Relaxed structures: amorphous SiO2/HfO2 with an oxide layer of 50% Ge and 50% Sn

Each slab has the added oxide between SiO2 below and HfO2 above. Learned potentials melted, quenched and relaxed it. DFT then relaxed only its middle, for up to 12 steps.

A slab (Ge4Hf24O112Si24Sn4), relaxed in r2SCAN:
168
Lattice="10.5 0 0 0 10.5 0 0 0 29" pbc="T T F"
O 3.506 0.895 5.02
O 6.03 0.002 5.147
O 8.492 1.073 5.248
O 0.724 1.404 5.17
O 3.828 8.836 5.459
Si 4.524 10.298 5.683
Si 2.151 1.126 5.903
Si 9.848 1.529 6.028
O 1.508 7.546 6.021
Si 7.138 0.727 6.093
O 4.62 3.964 6.132
O 7.426 4.479 6.077
O 1.972 4.996 6.229
O 9.909 5.659 6.311
O 9.697 3.078 6.434
Si 2.565 8.672 6.503
O 1.912 10.171 6.625
O 6.497 2.115 6.664
Si 6.124 3.7 6.735
Si 0.924 6.165 6.695
O 2.488 2.455 6.799
Si 3.104 3.962 6.8
Si 8.919 4.444 6.782
O 4.598 0.019 7.321
O 9.974 0.565 7.341
O 7.571 10.186 7.277
O 3.237 8.404 7.978
Si 8.942 10.105 8.159
O 6.092 4.233 8.279
O 3.309 4.565 8.265
O 0.801 6.593 8.264
O 8.658 4.427 8.401
O 9.435 8.549 8.393
Si 4.135 9.627 8.606
Si 4.708 4.685 9.101
Si 10.467 7.583 9.217
O 7.185 6.729 9.274
O 5.4 8.82 9.294
O 8.621 0.277 9.589
Si 8.309 5.573 9.6
O 4.715 6.219 9.56
O 3.141 10.32 9.645
Si 5.812 7.358 9.916
O 0.962 8.552 10.042
O 9.583 6.499 10.051
O 4.663 3.676 10.348
Si 2.223 9.399 10.655
O 7.799 4.831 10.954
Si 8.323 0.587 11.131
O 8.16 2.193 11.332
O 3.172 8.35 11.404
O 5.909 7.451 11.548
O 1.62 0.07 11.579
O 6.979 10.361 11.662
O 4.973 1.476 11.758
Si 4.565 3.027 11.798
O 9.522 10.457 11.99
Ge 7.547 3.6 12.127
O 3.068 3.141 12.365
Si 0.466 0.007 12.688
Si 5.923 0.548 12.697
O 5.83 3.71 12.696
Sn 4.542 8.135 12.794
O 0.641 4.191 13.148
Ge 8.617 7.926 13.2
O 9.388 6.351 13.354
O 5.001 9.93 13.385
Si 2.216 3.922 13.515
O 0.669 9.075 13.486
O 0.545 1.24 13.668
O 8.267 3.859 13.743
O 3.055 5.27 13.717
O 6.723 1.42 13.802
Ge 9.793 4.828 14.062
O 3.018 7.778 14.133
O 5.609 7.292 14.465
Si 1.718 8.617 14.671
O 2.189 2.946 14.839
Hf 6.305 2.892 15.11
O 8.147 8.291 15.074
Hf 3.867 6.128 15.349
O 2.34 9.954 15.366
Hf 0.987 1.278 15.587
O 4.699 1.854 15.562
O 4.995 4.418 15.638
Si 6.572 8.097 15.586
O 0.807 7.699 15.659
O 9.895 4.97 15.773
O 5.816 9.427 16.06
O 10.046 10.379 16.103
O 2.395 5.092 16.309
O 10.056 2.353 16.418
Hf 4.159 0.038 16.501
Sn 3.325 3.222 16.552
O 7.213 2.393 16.791
O 6.772 6.994 16.775
O 3.583 7.419 16.828
Sn 9.877 8.533 16.803
O 2.563 1.374 16.88
Sn 0.581 5.061 17.345
Hf 8.834 1.125 17.351
O 9.353 6.73 17.616
O 8.385 9.558 17.815
O 1.507 3.376 17.908
Si 7.755 6.597 17.997
O 4.912 1.154 18.089
O 3.689 9.596 18.226
O 4.246 3.823 18.277
O 0.89 8.713 18.265
O 7.247 5.184 18.614
Hf 2.813 7.844 18.573
O 1.898 5.947 18.741
O 10.309 1.063 18.86
Hf 6.093 2.519 18.946
O 7.652 1.167 19.095
Ge 3.298 4.904 19.347
O 7.373 7.512 19.313
O 10.268 4.572 19.429
O 4.346 6.348 19.541
Hf 0.828 2.705 19.637
Hf 7.544 9.732 19.739
Hf 4.081 0.239 19.935
Hf 0.693 10.016 19.864
O 2.125 1.079 19.995
O 9.433 3.53 20.073
Hf 6.322 5.934 20.258
O 5.669 9.294 20.344
O 2.432 3.826 20.402
O 5.85 4.062 20.367
O 2.423 8.985 20.373
O 9.362 9.266 20.421
O 5.44 1.559 20.466
O 0.536 5.173 22.033
O 4.021 5.174 22.033
O 7.526 5.173 22.029
O 0.534 10.424 22.037
O 4.03 10.422 22.041
O 7.533 10.423 22.042
O 0.535 2.646 22.235
O 4.033 2.646 22.233
O 7.537 2.647 22.231
O 0.529 7.898 22.228
O 4.028 7.897 22.234
O 7.53 7.897 22.225
Hf 2.283 3.764 22.521
Hf 5.783 3.763 22.515
Hf 9.286 3.761 22.518
Hf 2.279 9.014 22.521
Hf 5.78 9.014 22.525
Hf 9.281 9.014 22.521
Hf 0.535 1.175 23.625
Hf 4.034 1.177 23.624
Hf 7.535 1.18 23.624
Hf 0.529 6.428 23.618
Hf 4.026 6.425 23.618
Hf 7.528 6.427 23.614
O 5.787 2.326 24.044
O 2.28 5.135 23.995
O 5.776 5.134 23.984
O 9.279 5.136 23.985
O 2.275 7.577 24.048
O 5.781 7.574 24.046
O 9.276 7.576 24.045
O 2.282 10.383 23.996
O 5.783 10.384 23.998
O 9.288 10.384 23.994
O 2.286 2.326 24.052
O 9.284 2.327 24.051

A slab (Ge4Hf24O112Si24Sn4), relaxed in r2SCAN:
168
Lattice="10.5 0 0 0 10.5 0 0 0 29" pbc="T T F"
O 3.889 1.062 5.246
O 4.682 3.587 5.162
O 5.248 6.187 5.24
O 7.399 4.626 5.274
O 4.439 8.883 5.336
O 2.062 2.992 5.599
O 0.279 1.008 5.679
Si 5.783 4.693 5.657
Si 3.622 2.554 5.885
O 9.86 3.636 5.85
O 8.658 9.953 5.935
O 9.553 6.292 6.008
Si 5.192 7.603 6.034
Si 4.602 10.347 6.043
O 6.201 0.14 6.211
Si 0.587 2.57 6.171
Si 8.778 4.847 6.175
O 6.732 8.081 6.311
O 0.325 8.695 6.446
Si 10.162 10.208 6.476
Si 7.301 9.563 6.714
Si 10.303 7.266 7.1
O 5.727 4.439 7.25
O 4.367 7.405 7.405
O 3.867 2.398 7.505
O 4.069 10.345 7.589
O 8.222 4.952 7.721
O 1.017 6.368 7.716
O 0.714 2.523 7.786
O 10.142 0.188 8.03
O 9.318 7.638 8.344
O 7.586 9.566 8.316
Si 6.739 4.906 8.408
Si 4.22 1.172 8.531
Si 10.347 1.604 8.798
Si 4.479 6.776 8.878
O 5.824 1.407 9.083
O 8.722 1.967 9.146
O 3.226 5.768 9.081
O 5.928 6.103 9.101
Si 1.687 6.288 9.208
Si 8.419 8.578 9.331
O 6.844 3.772 9.537
Si 7.165 2.203 9.708
O 4.464 8.137 9.728
O 3.22 1.184 9.764
O 0.73 5.338 10.074
O 1.808 7.74 10.052
O 0.653 1.373 10.158
O 7.427 7.706 10.291
O 9.318 9.382 10.422
Si 2.1 1.783 10.748
O 2.19 3.381 10.89
Si 3.97 8.238 11.236
Si 0.932 4.331 11.308
O 2.583 7.276 11.277
O 7.222 2.007 11.363
O 10.07 3.477 11.479
O 3.57 9.688 11.665
Si 6.924 7.679 11.848
O 5.298 7.857 12.092
Si 9.247 9.396 12.058
O 4.775 1.449 12.18
O 2.229 1.191 12.254
O 7.74 8.927 12.509
Si 3.628 0.448 12.628
O 9.634 0.363 12.573
Si 6.144 2.136 12.637
O 7.153 6.266 12.602
O 1.224 5.046 12.72
O 10.284 8.3 12.683
Sn 9.494 2.27 12.87
O 3.835 5.605 12.957
O 5.827 3.615 13.11
O 6.819 1.083 13.688
Sn 5.687 5.528 13.698
Si 2.408 5.604 13.68
O 8.335 3.318 13.979
O 1.928 7.068 14.21
O 3.841 10.488 14.153
Ge 0.477 8.045 14.261
O 0.302 2.187 14.423
O 1.196 9.52 14.819
O 2.418 4.631 14.985
O 5.132 7.09 14.984
O 8.864 0.016 15.322
Ge 7.235 0.615 15.307
Ge 3.828 9.13 15.333
O 9.797 7.499 15.435
O 6.612 5.078 15.497
Hf 0.259 0.515 15.671
Hf 1.081 3.545 15.87
Hf 8.097 3.775 15.85
O 9.933 4.752 15.971
O 6.019 10.261 16.208
O 1.953 1.71 16.322
O 7.014 2.107 16.339
Sn 5.805 6.577 16.799
O 9.819 1.992 16.982
Hf 9.431 6.638 17.15
O 7.515 7.568 17.314
O 8.074 4.995 17.607
O 4.171 7.556 17.622
O 0.851 10.095 17.606
O 1.489 4.451 17.655
O 4.505 5.1 17.681
O 0.904 7.133 17.718
O 4.104 10.239 17.751
Hf 5.862 1.007 17.933
Sn 2.484 0.928 18.109
Hf 2.662 6.231 18.14
O 7.943 0.277 18.197
O 4.059 2.178 18.408
Ge 9.515 1.173 18.555
O 6.4 2.793 18.886
O 1.068 1.945 19.046
O 9.429 7.92 18.959
Hf 0.798 8.795 19.209
Hf 7.677 8.922 19.204
Hf 4.632 3.896 19.277
Hf 4.306 8.866 19.304
Hf 0.694 3.81 19.403
Hf 7.843 4.135 19.38
O 9.262 2.663 19.472
O 6.051 7.898 19.469
O 2.562 7.674 19.572
O 5.935 10.403 19.684
O 2.666 4.883 19.772
O 9.678 5.139 19.796
O 2.534 10.223 19.792
O 9.824 10.372 19.784
O 6.138 5.126 19.884
O 0.857 3.893 21.455
O 4.355 3.893 21.454
O 7.851 3.895 21.457
O 0.866 9.143 21.451
O 4.367 9.143 21.456
O 7.862 9.145 21.452
O 0.859 1.172 21.645
O 7.859 1.175 21.648
O 0.86 6.422 21.649
O 7.861 6.423 21.65
O 4.36 1.171 21.652
O 4.362 6.422 21.651
Hf 2.609 0.059 21.935
Hf 6.11 0.058 21.938
Hf 9.609 0.06 21.93
Hf 2.61 5.309 21.936
Hf 6.109 5.308 21.939
Hf 9.609 5.309 21.938
Hf 0.857 2.644 23.038
Hf 4.356 2.646 23.04
Hf 7.856 2.645 23.042
Hf 0.863 7.896 23.037
Hf 4.364 7.896 23.041
Hf 7.863 7.896 23.038
O 2.605 3.943 23.412
O 6.1 3.94 23.415
O 9.602 3.94 23.411
O 2.614 9.194 23.412
O 6.115 9.192 23.414
O 9.612 9.192 23.404
O 2.604 1.501 23.46
O 6.108 1.498 23.466
O 9.609 1.497 23.462
O 6.114 6.748 23.466
O 9.613 6.75 23.465
O 2.612 6.752 23.46

A slab (Ge4Hf24O112Si24Sn4), relaxed in r2SCAN:
168
Lattice="10.5 0 0 0 10.5 0 0 0 29" pbc="T T F"
O 6.951 3.549 5.117
O 6.337 0.711 5.187
O 8.089 6.135 5.443
O 4.456 2.57 5.488
O 9.718 8.455 5.5
Si 6.037 2.273 5.629
O 7.079 8.586 5.669
O 1.895 8.942 5.651
O 0.237 0.528 5.794
Si 8.378 7.651 6.035
O 2.039 2.406 6.124
Si 7.242 4.876 6.09
Si 0.393 9.435 6.093
Si 6.135 9.835 6.109
O 3.613 6.975 6.179
O 4.548 9.423 6.159
O 5.799 5.492 6.483
Si 3.227 8.515 6.506
O 9.952 2.892 6.615
Si 0.662 1.818 6.7
Si 3.451 2.865 6.744
O 3.433 4.455 7.026
Si 4.321 5.8 7.049
O 6.229 2.314 7.226
O 8.01 4.345 7.434
O 8.595 7.397 7.622
O 6.647 10.227 7.606
O 0.296 9.447 7.706
Si 8.977 3.139 7.898
O 2.76 8.645 8.08
Si 6.831 1.205 8.227
O 3.767 2.085 8.161
O 0.946 1.65 8.311
O 8.358 1.677 8.329
O 4.397 6.359 8.546
Si 1.286 8.733 8.768
O 0.512 7.299 8.944
O 9.96 3.554 9.141
Si 9.34 7.293 9.055
O 5.994 1.605 9.629
O 5.362 8.762 9.567
Si 4.312 1.959 9.655
Si 0.575 2.478 9.669
O 8.78 5.942 9.787
Si 4.652 7.413 9.788
O 8.797 8.584 9.893
O 1.223 9.588 10.122
O 1.767 3.275 10.42
O 4.314 3.379 10.401
O 3.133 7.362 10.494
O 3.627 0.833 10.574
O 10.448 1.378 10.671
O 7.927 3.395 10.679
O 7.753 0.378 10.96
Si 8.644 4.864 10.986
O 5.481 6.477 10.955
Ge 7.096 1.955 11.175
Si 8.37 9.379 11.23
Si 0.501 10.462 11.267
Si 3.041 3.599 11.413
O 10.069 4.714 11.733
Si 2.869 6.697 11.925
O 3.147 5.08 11.986
O 9.775 9.697 11.992
O 7.638 5.523 12.11
O 7.364 8.504 12.14
Si 3.149 0.816 12.159
O 1.275 6.804 12.233
Ge 6.559 6.955 12.187
O 1.629 0.319 12.342
O 5.968 2.17 12.439
O 3.15 2.415 12.547
Si 0.275 5.696 12.861
O 3.827 7.514 12.995
O 3.993 10.227 13.005
O 9.564 6.486 13.589
O 1.049 4.718 13.872
Si 3.663 8.883 13.899
O 6.444 6.702 13.965
Ge 6.097 2.777 14.135
O 7.66 3.56 14.151
Sn 8.159 5.408 14.413
O 2.179 8.732 14.444
O 4.877 3.805 14.804
O 6.223 1.37 15.09
O 4.798 8.911 15.103
O 3.391 0.515 15.72
Hf 1.151 4.752 15.831
O 0.534 6.728 15.839
Sn 6.283 7.782 15.825
O 0.701 0.178 15.939
O 2.245 3.012 16.034
O 9.443 4.56 16.019
O 7.811 6.542 16.035
Sn 0.986 8.697 15.96
O 9.129 1.748 16.255
Ge 1.993 1.281 16.387
O 9.521 8.669 16.448
O 6.986 9.578 16.401
Hf 5.204 0.356 16.456
O 2.962 5.481 16.514
Hf 4.33 3.861 16.749
Sn 8.747 10.476 17.014
O 6.386 4.149 17.188
Hf 9.455 6.545 17.21
Hf 8.269 3.167 17.337
O 4.695 2.07 17.621
O 5.688 7.259 17.613
O 1.677 8.164 17.81
O 7.237 1.315 17.895
O 0.681 5.245 17.909
O 1.859 1.44 18.09
O 4.915 10.123 18.347
O 8.471 5.046 18.522
Hf 2.745 6.374 18.456
O 4.272 4.897 18.629
O 9.831 10.308 18.721
O 9.554 2.821 18.897
O 9.443 7.449 18.933
Hf 6.252 5.041 19.114
Hf 5.837 1.301 19.339
Hf 5.552 8.416 19.39
Hf 0.511 1.409 19.46
O 3.807 7.595 19.489
Hf 0.468 8.556 19.484
Hf 10.329 4.646 19.598
O 6.606 3.199 19.879
O 1.272 3.3 20.016
O 1.348 6.602 19.965
O 6.687 6.778 19.992
O 6.709 10.139 20.033
O 1.488 10.207 20.07
O 0.235 1.464 21.615
O 5.484 1.465 21.621
O 0.235 4.965 21.616
O 5.485 4.964 21.622
O 0.236 8.464 21.617
O 5.486 8.463 21.621
O 2.763 1.459 21.817
O 8.011 1.459 21.817
O 2.763 4.96 21.815
O 8.011 4.96 21.816
O 2.764 8.46 21.813
O 8.013 8.459 21.817
Hf 1.65 3.209 22.1
Hf 6.899 3.21 22.105
Hf 1.65 6.709 22.099
Hf 6.899 6.709 22.105
Hf 1.651 10.209 22.1
Hf 6.9 10.208 22.106
Hf 4.236 1.458 23.206
Hf 9.488 1.459 23.201
Hf 4.235 4.959 23.205
Hf 9.487 4.959 23.202
Hf 4.235 8.458 23.204
Hf 9.488 8.457 23.203
O 0.282 3.211 23.572
O 3.09 3.21 23.628
O 5.531 3.211 23.579
O 8.342 3.21 23.628
O 0.283 6.712 23.574
O 3.09 6.709 23.627
O 5.531 6.712 23.579
O 8.342 6.708 23.63
O 0.282 10.213 23.573
O 3.091 10.209 23.628
O 5.531 10.211 23.578
O 8.343 10.209 23.629

A slab (Ge4Hf24O112Si24Sn4), relaxed in r2SCAN:
168
Lattice="10.5 0 0 0 10.5 0 0 0 29" pbc="T T F"
O 7.549 8.555 5.086
O 10.416 8.448 5.223
O 9.002 6.321 5.268
O 5.518 10.246 5.431
O 6.22 2.295 5.618
Si 8.935 7.883 5.628
O 3.552 1.296 5.728
O 8.865 1.651 5.811
O 2.268 9.375 5.84
O 2.024 6.709 5.88
O 0.997 1.225 5.956
O 0.493 4.634 6.026
Si 5.123 1.172 6.108
O 8.237 4.099 6.077
Si 1.264 8.144 6.127
Si 6.49 9.203 6.165
Si 7.66 2.62 6.33
Si 9.44 5.14 6.296
Si 2.34 0.419 6.362
Si 1.809 5.321 6.747
Si 10.136 1.412 6.781
O 3.163 4.462 7.049
O 5.609 8.139 7.021
O 8.773 8.165 7.236
O 7.305 10.165 7.213
O 9.89 0.076 7.66
O 5.156 1.197 7.746
O 0.75 8.021 7.676
O 10.246 2.674 7.81
O 9.471 5.821 7.774
O 7.465 2.416 7.934
Si 8.641 9.618 7.938
O 2.434 0.303 7.972
O 1.423 5.681 8.3
O 5.323 3.706 8.446
Si 4.047 4.688 8.441
O 4.529 6.225 8.452
Si 0.167 6.698 8.472
Si 5.025 7.752 8.497
Si 6.013 2.256 8.643
O 3.753 8.69 8.913
Si 2.7 9.925 9.29
Si 10.156 2.514 9.437
O 8.493 9.29 9.474
O 6.21 7.894 9.624
O 3.159 4.236 9.709
O 9.4 3.852 9.933
O 1.183 9.818 9.935
O 9.45 1.138 10.023
O 10.328 7.143 9.963
O 1.088 2.07 10.131
O 6.237 1.833 10.2
Si 7.371 8.685 10.443
O 3.409 0.253 10.513
Si 0.419 0.61 10.646
O 3.458 6.41 11.024
O 7.164 4.77 11.148
Si 3.133 4.794 11.207
O 6.749 9.932 11.21
Si 8.742 4.34 11.315
Si 9.746 7.167 11.471
O 8.234 7.768 11.469
Si 6.38 0.938 11.555
O 9.584 5.591 11.887
O 4.419 4.125 12.006
O 1.754 4.728 12.002
O 4.389 8.871 11.962
Si 3.812 10.386 12.031
O 0.247 0.295 12.187
O 4.994 0.917 12.381
Ge 5.942 4.87 12.443
Ge 4.005 7.28 12.399
O 9.006 3.266 12.467
O 0.297 7.52 12.634
O 7.362 1.429 12.737
O 5.463 6.476 13.005
O 2.897 10.463 13.352
Si 7.883 2.747 13.5
Hf 0.885 5.745 13.47
O 1.51 2.541 13.653
O 6.788 3.982 13.706
O 2.804 7.145 13.711
Sn 1.023 0.657 13.976
O 9.979 5.076 14.645
O 2.588 4.936 14.825
O 7.456 8.944 14.837
O 9.929 0.067 14.962
O 8.402 2.478 14.995
Ge 2.426 3.155 14.991
O 3.835 2.162 15.116
Hf 4.126 0.17 15.424
Sn 3.825 6.732 15.363
O 4.65 8.655 15.433
Hf 8.03 0.179 15.539
O 6.093 0.954 15.707
O 5.689 6.097 15.678
O 1.963 10.331 15.678
Hf 8.44 4.547 15.894
O 1.316 2.627 16.216
Sn 6.716 7.841 16.256
O 6.662 3.892 16.721
O 8.32 6.384 16.783
O 10.411 8.27 16.825
Ge 0.847 9.714 16.976
O 3.465 6.57 17.256
O 4.242 0.572 17.354
Hf 5.666 2.206 17.388
O 9.29 3.682 17.412
O 7.848 9.996 17.367
O 4.279 3.706 17.552
O 10.351 0.523 17.72
Hf 5.497 5.452 17.823
Hf 0.52 2.627 17.979
O 6.064 7.433 18.029
O 2.114 9.383 18.192
O 1.45 4.246 18.528
Hf 9.741 7.196 18.494
O 7.27 1.902 18.591
O 1.095 7.008 18.947
Hf 8.705 0.272 18.997
Hf 3.336 0.253 19.137
O 2.002 1.782 19.059
Hf 2.975 7.378 19.071
Hf 3.132 3.623 19.204
Sn 8.239 3.763 19.217
O 6.599 4.771 19.239
O 9.405 5.431 19.532
O 4.049 5.55 19.516
O 9.449 8.944 19.511
O 4.522 1.962 19.558
O 9.6 2.123 19.59
O 4.157 8.968 19.66
O 3.087 0.225 21.269
O 8.337 0.224 21.261
O 3.081 3.728 21.271
O 8.334 3.732 21.262
O 3.083 7.225 21.271
O 8.334 7.224 21.261
O 0.364 0.221 21.46
O 5.611 0.223 21.462
O 0.361 3.72 21.463
O 5.608 3.724 21.466
O 0.361 7.22 21.465
O 5.61 7.223 21.467
Hf 9.752 1.969 21.745
Hf 9.748 5.471 21.748
Hf 9.751 8.969 21.746
Hf 4.499 1.972 21.755
Hf 4.496 5.474 21.756
Hf 4.5 8.974 21.755
Hf 7.088 0.222 22.847
Hf 7.086 3.723 22.849
Hf 7.087 7.221 22.85
Hf 1.834 0.219 22.853
Hf 1.832 3.719 22.855
Hf 1.833 7.219 22.855
O 3.129 1.973 23.227
O 8.381 1.975 23.215
O 3.127 5.474 23.23
O 8.38 5.475 23.222
O 3.129 8.972 23.226
O 8.382 8.972 23.218
O 0.687 1.968 23.277
O 5.942 1.972 23.276
O 0.686 5.468 23.278
O 5.939 5.473 23.28
O 0.687 8.971 23.277
O 5.941 8.974 23.277

A slab (Ge4Hf24O112Si24Sn4), relaxed in r2SCAN:
168
Lattice="10.5 0 0 0 10.5 0 0 0 29" pbc="T T F"
O 5.884 4.93 5.103
O 6.747 2.186 5.189
O 7.482 9.965 5.255
O 4.007 6.961 5.388
O 6.456 7.503 5.401
O 4.28 2.982 5.552
O 2.08 8.963 5.596
O 2.395 1.121 5.671
O 1.597 6.34 5.725
Si 5.82 3.424 5.759
O 1.711 3.65 5.755
Si 5.43 6.338 5.831
Si 7.099 0.85 6.056
Si 2.645 7.499 6.077
O 8.898 7.745 6.114
Si 7.484 8.54 6.067
Si 2.865 2.581 6.192
O 9.919 5.189 6.175
Si 1.023 4.974 6.366
Si 1.762 10.338 6.426
O 0.201 0.15 6.755
O 5.765 0.5 6.955
Si 9.241 6.435 7.004
O 8.332 1.097 7.076
O 6.34 3.605 7.3
O 5.428 6.012 7.446
O 7.07 8.876 7.615
O 7.943 5.783 7.695
O 2.886 7.628 7.682
O 3.097 2.569 7.791
Si 9.657 0.679 7.886
O 2.472 10.2 7.87
O 1.308 4.886 7.968
Si 6.574 5.019 8.083
O 10.321 6.966 8.125
Si 6.027 9.979 8.206
Si 3.154 8.936 8.604
O 10.076 2.051 8.68
O 4.735 9.194 8.734
O 9.471 9.907 8.88
Si 0.48 5.813 9.064
Si 3.708 2.886 9.231
O 5.041 1.996 9.345
O 6.759 0.103 9.499
O 3.963 4.476 9.457
O 6.419 5.111 9.682
O 9.735 5.226 10.006
O 2.716 8.661 10.121
O 0.965 0.404 10.22
Si 6.223 1.401 10.245
O 1.567 6.253 10.151
Si 10.467 1.721 10.303
Si 10.084 9.931 10.416
O 2.856 2.437 10.521
O 7.337 2.542 10.462
Si 4.982 5.253 10.454
O 4.54 6.774 10.774
O 9.295 0.813 11.033
O 10.239 8.586 11.207
O 0.528 2.866 11.321
Si 3.52 7.942 11.32
Si 9.234 5.577 11.513
O 8.074 6.768 11.508
O 5.689 1.073 11.78
Si 2.09 3.08 11.779
O 5.239 4.421 11.835
Si 1.552 6.061 11.759
O 2.357 4.656 12.034
Sn 6.895 3.426 12.139
O 4.261 9.082 12.182
O 7.008 9.108 12.28
O 8.537 4.387 12.376
O 0.054 5.934 12.384
O 2.459 7.261 12.357
Si 7.548 7.653 12.749
Ge 5.585 10.052 12.652
O 2.678 2.425 13.171
O 6.379 6.905 13.644
O 8.81 7.895 13.787
O 6.903 2.685 13.975
O 5.392 10.467 14.332
Ge 3.33 3.35 14.525
O 4.731 4.395 14.468
O 8.313 0.276 14.613
O 9.674 3.359 14.884
Ge 8.758 9.123 14.972
O 2.126 4.5 15.06
Ge 7.973 3.368 15.197
Hf 5.753 5.853 15.168
Hf 6.651 0.426 15.752
O 7.401 4.939 15.78
O 3.633 2.23 15.864
Hf 0.487 4.132 16.071
O 7.277 9.004 16.137
O 9.859 8.903 16.295
O 7.638 2.169 16.463
O 4.627 6.532 16.655
O 10.137 5.7 16.767
O 4.848 0.239 17.523
O 10.416 2.96 17.648
Hf 3.622 2.113 17.829
O 4.874 3.834 17.836
O 2.25 3.903 17.769
O 7.409 0.278 17.936
O 2.257 0.387 17.909
O 7.387 7.193 17.89
Sn 8.558 8.987 17.852
Hf 3.626 5.496 18.021
O 2.466 7.336 18.008
Sn 3.417 9.158 17.969
Hf 8.8 5.727 18.21
Hf 8.762 1.923 18.346
O 7.889 3.882 18.347
O 9.799 0.044 18.527
O 9.773 7.677 18.82
Hf 6.042 0.278 19.409
Hf 0.93 3.689 19.424
Hf 6.188 3.829 19.421
O 4.89 8.892 19.375
Hf 0.959 0.466 19.502
O 4.987 1.995 19.456
O 10.29 5.352 19.534
O 5.007 5.741 19.461
Hf 1.038 7.135 19.492
Sn 6.247 7.322 19.545
O 2.29 2.1 19.832
O 7.428 1.957 19.929
O 10.191 2.112 19.916
O 2.297 5.478 19.886
O 7.451 9.035 19.882
O 1.925 9.074 19.874
O 7.465 5.639 20.004
O 1.06 0.302 21.581
O 6.311 0.299 21.583
O 1.056 3.789 21.592
O 6.307 3.789 21.585
O 1.058 7.288 21.581
O 6.309 7.289 21.579
O 3.584 0.292 21.772
O 8.834 0.296 21.78
O 3.581 3.788 21.785
O 8.832 3.792 21.788
O 3.58 7.286 21.77
O 8.831 7.294 21.776
Hf 2.464 2.039 22.071
Hf 7.716 2.043 22.073
Hf 2.464 5.536 22.07
Hf 7.716 5.542 22.068
Hf 2.469 9.04 22.058
Hf 7.719 9.044 22.067
Hf 5.05 0.289 23.163
Hf 10.304 0.293 23.166
Hf 5.052 3.787 23.168
Hf 10.3 3.791 23.175
Hf 5.049 7.287 23.158
Hf 10.3 7.292 23.163
O 1.092 2.039 23.545
O 6.34 2.041 23.543
O 1.091 5.544 23.542
O 6.34 5.541 23.535
O 1.092 9.044 23.526
O 6.34 9.04 23.53
O 3.901 2.035 23.597
O 9.152 2.042 23.602
O 3.902 5.542 23.594
O 9.15 5.547 23.596
O 3.901 9.037 23.584
O 9.153 9.043 23.595
